Relaxed crystal structures

TmTiSbO6 (P312), relaxed in r2SCAN:
{"group": "P312", "cell": {"a": 5.152, "c": 4.768}, "sites": [["Tm", "1a", 0, 0, 0], ["Ti", "1d", "1/3", "2/3", 0.5], ["Sb", "1f", "2/3", "1/3", 0.5], ["O", "6l", 0.0025, 0.3589, 0.2748]]}

Mg2HfTiO6 (R3), relaxed in r2SCAN:
{"group": "R3", "cell": {"a": 5.177, "c": 13.947}, "sites": [["Mg", "3a", 0, 0, 0.356], ["Mg", "3a", 0, 0, 0.6467], ["Ti", "3a", 0, 0, 0.1475], ["Hf", "3a", 0, 0, 0.8602], ["O", "9b", 0.294, -0.003, 0.2502], ["O", "9b", 0.6774, 0.9724, 0.7547]]}

KAlTiO4 (P-3), relaxed in r2SCAN:
{"group": "P-3", "cell": {"a": 5.522, "c": 8.167}, "sites": [["K", "1a", 0, 0, 0], ["K", "1b", 0, 0, 0.5], ["Al", "2d", "1/3", "2/3", 0.2825], ["Ti", "2d", "1/3", "2/3", 0.7169], ["O", "2d", "1/3", "2/3", 0.4981], ["O", "6g", 0.3841, 0.3913, 0.2193]]}

BaBeTiO4 (P-3), relaxed in r2SCAN:
{"group": "P-3", "cell": {"a": 5.243, "c": 8.262}, "sites": [["Ba", "1a", 0, 0, 0], ["Ba", "1b", 0, 0, 0.5], ["Be", "2d", "1/3", "2/3", 0.2899], ["Ti", "2d", "1/3", "2/3", 0.7072], ["O", "2d", "1/3", "2/3", 0.4909], ["O", "6g", 0.3598, 0.3803, 0.2298]]}
